Relaxed structures: Fd-3m YRh2(100) on Fm-3m Al(100)

5 cells of YRh2(100) on 18 of Al(100), with [031] along [001]; the film is strained by +0.9% and +0.9% in the plane and −1.0% along its normal. The learned potential PET-MAD placed the film on the substrate, for up to three pairs of terminations. DFT then relaxed up to 6 Å on each side of the interface, with the rest of the substrate held and the rest of the film rigid, and the same atoms of each slab alone.

The strained slab of Fd-3m YRh2(100) alone (70 Rh and 35 Y atoms), relaxed in r2SCAN+rVV10:
105
Lattice="8.4381 8.4381 0 -8.4381 8.4381 0 0 0 25.6" pbc="T T F"
Y -0.786 3.527 6.903
Y 6.141 7.466 6.962
Y 1.078 9.073 6.965
Y -4.059 10.572 6.964
Y 2.683 13.946 6.957
Rh -0.108 1.008 7.787
Rh 3.973 5.366 7.8
Rh 1.586 6.213 7.801
Rh -1.056 7.128 7.797
Rh -3.481 7.838 7.796
Rh -6.143 8.742 7.792
Rh 5.596 10.361 7.789
Rh 3.24 11.206 7.792
Rh 0.564 12.098 7.801
Rh -1.825 12.912 7.802
Y 1.912 3.242 8.805
Y -3.116 4.915 8.806
Y -1.451 9.959 8.83
Y 0.226 15.001 8.836
Y 3.596 8.245 8.852
Rh -0.209 5.292 9.464
Rh -5.264 6.969 9.513
Rh -3.586 12.039 9.522
Rh -1.047 2.74 9.595
Rh 5.704 6.119 9.596
Rh 0.646 7.812 9.634
Rh 6.543 8.648 9.571
Rh -4.423 9.496 9.618
Rh 1.483 10.349 9.552
Rh 2.334 12.871 9.603
Y 2.757 5.737 10.561
Y -2.295 7.437 10.556
Y -7.361 9.125 10.554
Y 4.454 10.811 10.558
Y -0.616 12.484 10.563
Rh 0.651 3.641 11.434
Rh -1.874 4.481 11.435
Rh -4.405 5.325 11.443
Rh -5.257 11.231 11.445
Rh 4.876 7.846 11.467
Rh 2.348 8.7 11.463
Rh -0.189 9.545 11.461
Rh -2.723 10.387 11.45
Rh 1.504 14.605 11.451
Rh -1.031 15.437 11.457
Y -1.457 1.52 12.378
Y 0.23 6.583 12.378
Y -4.833 8.271 12.378
Y 1.918 11.646 12.378
Y -3.145 13.333 12.378
Rh 1.497 1.942 13.304
Rh -3.566 3.629 13.304
Rh 2.338 4.473 13.304
Rh -2.724 6.16 13.304
Rh 3.184 7.005 13.304
Rh -7.787 7.848 13.304
Rh -1.879 8.692 13.304
Rh 4.026 9.536 13.304
Rh -1.037 11.223 13.304
Rh -0.191 13.755 13.304
Y -0.61 4.049 14.265
Y -5.673 5.737 14.265
Y 6.141 7.424 14.265
Y 1.078 9.112 14.265
Y -3.985 10.799 14.265
Rh -0.153 1.085 15.179
Rh 4.006 5.321 15.168
Rh 1.535 6.148 15.179
Rh -1.057 7.008 15.168
Rh -3.528 7.836 15.179
Rh -6.12 8.696 15.168
Rh 5.693 10.384 15.168
Rh 3.223 11.211 15.179
Rh 0.63 12.071 15.168
Rh -1.84 12.898 15.179
Y 1.922 3.204 16.106
Y -3.14 4.892 16.106
Y 3.61 8.267 16.106
Y -1.453 9.955 16.106
Y 0.235 15.018 16.106
Rh -1.045 2.754 16.993
Rh -0.181 5.336 16.983
Rh 5.705 6.129 16.993
Rh -5.243 7.024 16.983
Rh 0.643 7.817 16.993
Rh 6.57 8.711 16.983
Rh -4.42 9.505 16.993
Rh 1.507 10.399 16.983
Rh -3.556 12.086 16.983
Rh 2.33 12.88 16.993
Y 2.771 5.734 18.071
Y -2.292 7.422 18.071
Y -7.354 9.11 18.071
Y 4.459 10.797 18.071
Y -0.604 12.485 18.071
Rh 0.705 3.608 18.676
Rh -1.913 4.485 18.685
Rh -4.358 5.295 18.676
Rh 4.837 7.86 18.685
Rh 2.393 8.671 18.676
Rh -0.226 9.548 18.685
Rh -2.67 10.358 18.676
Rh -5.289 11.235 18.685
Rh 1.462 14.611 18.685
Rh -0.983 15.421 18.676
